Relaxed structures from a DFT study of an ordered monolayer of the thiol C12H26S (R-SH → RS* + H*, R = dodecyl, H* on a surface anion) on bare anatase TiO2(101)

They can include metastable forms, forms that only their symmetry keeps from distorting, and reference structures, such as a clean host or a free molecule. Many lattices were held, and may come from another functional. Learned potentials proposed many of the starting structures, and made any amorphous part.

A slab (12 C, 26 H, 32 O, 1 S and 16 Ti atoms), relaxed in rev-vdW-DF2 with the first 12 atoms held:
87
Lattice="1.8875 5.1237 0 -7.5501 0 0 0 0 48" pbc="T T F"
O -3.777 1.525 1
O -0.002 1.525 1
O -5.664 3.627 1.66
O -1.889 3.627 1.66
Ti -3.776 3.12 1.878
Ti -0.001 3.12 1.878
Ti -3.777 0.345 2.408
Ti -0.002 0.345 2.408
O -3.777 5.083 2.402
O -0.002 5.083 2.402
O -3.776 2.171 3.378
O -0.001 2.171 3.378
O -5.666 5.032 4.484
O -1.887 5.035 4.472
Ti -0.001 1.642 5.318
Ti -3.775 1.662 5.336
O -5.665 2.07 5.393
O -1.885 2.066 5.396
O -3.775 3.562 5.977
O -0.001 3.568 5.984
Ti -1.883 3.948 6.038
Ti -5.667 3.924 6.088
O -3.787 0.626 6.888
O 0.018 0.628 6.891
O -1.898 3.544 8.015
O -5.659 3.538 8.052
Ti 0.001 0.201 8.805
Ti -3.772 0.224 8.857
O -1.883 0.611 8.905
O -5.663 0.603 8.966
O -3.777 2.089 9.541
O 0.002 2.099 9.526
Ti -1.877 2.5 9.564
Ti -5.671 2.446 9.713
O -5.662 4.309 10.431
O -1.861 4.269 10.417
O -1.9 2.04 11.526
O -5.681 2.116 11.646
Ti -5.653 3.925 12.314
Ti -1.874 3.899 12.448
O -3.757 4.372 12.417
O 0.009 4.276 12.46
Ti -1.881 1.12 13.058
O -3.739 0.577 13.338
O -0.021 0.625 13.277
Ti -5.656 0.972 13.391
O -1.906 2.749 13.909
O -5.503 2.868 13.998
H -5.072 3.314 14.776
S -5.932 0.146 15.594
H -3.181 1.539 15.767
H -1.895 4.201 15.756
C -2.434 4.922 16.391
C -3.451 1.014 16.7
H -0.799 2.108 16.802
H 0.222 4.911 16.865
H -4.017 1.74 17.31
H -2.694 4.405 17.33
C -2.187 0.574 17.449
C -1.202 1.703 17.751
H -6.142 2.676 17.917
H -7.105 0.373 18.178
H -1.736 2.538 18.245
H -2.488 0.089 18.399
C -0.045 1.249 18.642
C -6.552 2.339 18.891
H -3.957 3.326 19.087
H 0.509 3.227 19.336
H -4.921 0.992 19.353
H -0.45 0.897 19.612
C -5.408 1.882 19.798
C -4.355 2.962 20.056
H -1.746 3.934 20.249
H -2.715 1.607 20.447
H -4.835 3.839 20.53
H -5.823 1.541 20.767
C -3.198 2.478 20.93
C -2.146 3.551 21.21
H 0.485 4.515 21.384
H -0.514 2.182 21.582
H -2.625 4.42 21.703
H -3.602 2.103 21.892
C -0.983 3.055 22.074
C 0.072 4.13 22.333
H 0.914 3.74 22.929
H -0.357 4.989 22.875
H -1.38 2.683 23.037
